Relaxed surfaces of Ta2Se (P4/ncc)

Miller indices refer to the conventional cell with roughly a = 7.5 Å, c = 21.1 Å. A slab's termination, or an adsorbate's site, needn't be the most stable one. Unless it was free, the lattice is the bulk crystal's, which may come from another functional.

A (001) slab (20 Se and 40 Ta atoms), relaxed in r2SCAN+D4:
60
Lattice="7.5285 0 0 0 7.5285 0 0 0 32.6941" pbc="T T F"
Se 7.152 1.129 7.481
Se 4.141 2.635 7.481
Se 1.129 4.141 7.481
Se 5.646 5.646 7.478
Se 2.635 7.152 7.481
Ta 4.894 0.376 8.711
Ta 1.882 1.882 8.715
Ta 6.399 3.388 8.711
Ta 3.388 4.894 8.711
Ta 0.376 6.399 8.711
Ta 7.153 1.13 10.333
Ta 4.14 2.634 10.333
Ta 1.13 4.14 10.333
Ta 5.646 5.646 10.33
Ta 2.634 7.153 10.333
Ta 4.894 0.377 11.86
Ta 1.882 1.882 11.869
Ta 6.399 3.387 11.86
Ta 3.387 4.894 11.86
Ta 0.377 6.399 11.86
Ta 7.158 1.131 13.489
Ta 4.135 2.634 13.489
Ta 1.131 4.135 13.489
Ta 5.646 5.646 13.474
Ta 2.634 7.158 13.489
Se 4.9 0.374 14.704
Se 1.882 1.882 14.743
Se 6.393 3.39 14.704
Se 3.39 4.9 14.704
Se 0.374 6.393 14.704
Se 4.139 1.136 17.99
Se 7.154 2.628 17.99
Se 2.628 4.139 17.99
Se 5.646 5.646 17.951
Se 1.136 7.154 17.99
Ta 6.398 0.371 19.205
Ta 1.882 1.882 19.22
Ta 4.895 3.393 19.205
Ta 0.371 4.895 19.205
Ta 3.393 6.398 19.205
Ta 4.142 1.129 20.834
Ta 7.151 2.635 20.834
Ta 2.635 4.142 20.834
Ta 5.646 5.646 20.825
Ta 1.129 7.151 20.834
Ta 6.399 0.376 22.361
Ta 1.882 1.882 22.364
Ta 4.894 3.389 22.361
Ta 0.376 4.894 22.361
Ta 3.389 6.399 22.361
Ta 4.14 1.129 23.983
Ta 7.153 2.635 23.983
Ta 2.635 4.14 23.983
Ta 5.646 5.646 23.979
Ta 1.129 7.153 23.983
Se 6.399 0.376 25.213
Se 1.882 1.882 25.217
Se 4.894 3.388 25.213
Se 0.376 4.894 25.213
Se 3.388 6.399 25.213
